Relaxed surfaces of PdBiPb (F-43m)

Miller indices refer to the conventional cell with roughly a = 6.8 Å. A slab's termination, or an adsorbate's site, needn't be the most stable one. Unless it was free, the lattice is the bulk crystal's, which may come from another functional.

A (110) slab (3 Bi, 3 Pb and 3 Pd atoms), relaxed in RPBE:
9
Lattice="4.8923 0 0 0 6.9188 0 0 0 19.3523" pbc="T T F"
Bi 2.446 1.53 7.233
Pb 2.446 5.268 7.205
Pd 0 0.048 7.571
Pb 0 1.897 9.676
Pd 2.446 3.482 9.676
Bi 0 5.144 9.676
Pd 0 0.048 11.782
Bi 2.446 1.53 12.12
Pb 2.446 5.268 12.147

A (110) slab with CO2H added as an adsorbate (6 Bi, 1 C, 1 H, 2 O, 6 Pb and 6 Pd atoms), relaxed in RPBE with the first 12 atoms held:
22
Lattice="4.8923 6.9188 0 -4.8923 6.9188 0 0 0 19.3523" pbc="T T F"
Pb -2.446 5.268 5.955
Pb 2.446 5.268 5.955
Bi -2.446 8.449 5.983
Bi 2.446 8.449 5.983
Pd 0 0.048 6.321
Pd 0 6.967 6.321
Pb 0 1.897 8.426
Pd -2.446 3.482 8.426
Pd 2.446 3.482 8.426
Bi 0 5.144 8.426
Pb 0 8.816 8.426
Bi 0 12.063 8.426
Pd 0 6.948 10.541
Pd 0.001 0.011 10.775
Bi -2.4 8.433 10.834
Bi 2.402 8.433 10.837
Pb -2.393 5.198 10.915
Pb 2.394 5.198 10.917
C 4.887 6.917 12.846
O 0.017 1.244 13.446
O -0.021 12.817 13.52
H 0.015 1.074 14.416

A (110) slab with CO2H added as an adsorbate (6 Bi, 1 C, 1 H, 2 O, 6 Pb and 6 Pd atoms), relaxed in RPBE with the first 12 atoms held:
22
Lattice="4.8923 6.9188 0 -4.8923 6.9188 0 0 0 19.3523" pbc="T T F"
Pb -2.446 5.268 5.955
Pb 2.446 5.268 5.955
Bi -2.446 8.449 5.983
Bi 2.446 8.449 5.983
Pd 0 0.048 6.321
Pd 0 6.967 6.321
Pb 0 1.897 8.426
Pd -2.446 3.482 8.426
Pd 2.446 3.482 8.426
Bi 0 5.144 8.426
Pb 0 8.816 8.426
Bi 0 12.063 8.426
Pd 0.001 7.002 10.549
Pd -0.027 0.055 10.625
Bi -2.425 8.499 10.759
Bi 2.401 8.613 10.839
Pb -2.405 5.261 10.925
Pb 2.429 5.377 11.007
O 0.252 13.414 12.921
O 3.164 5.433 13.373
C -0.599 12.848 13.673
H -0.315 12.776 14.749

A (110) slab with CO2H added as an adsorbate (6 Bi, 1 C, 1 H, 2 O, 6 Pb and 6 Pd atoms), relaxed in RPBE with the first 12 atoms held:
22
Lattice="4.8923 6.9188 0 -4.8923 6.9188 0 0 0 19.3523" pbc="T T F"
Pb -2.446 5.268 5.955
Pb 2.446 5.268 5.955
Bi -2.446 8.449 5.983
Bi 2.446 8.449 5.983
Pd 0 0.048 6.321
Pd 0 6.967 6.321
Pb 0 1.897 8.426
Pd -2.446 3.482 8.426
Pd 2.446 3.482 8.426
Bi 0 5.144 8.426
Pb 0 8.816 8.426
Bi 0 12.063 8.426
Pd 4.856 6.933 10.546
Pd -0.057 6.896 10.626
Bi -2.48 8.309 10.801
Bi 2.46 8.456 10.829
Pb -2.529 5.064 10.93
Pb 2.435 5.255 10.883
O -0.116 7.184 13.017
O -1.969 8.535 13.139
C -0.949 7.913 13.611
H -0.808 8.057 14.707
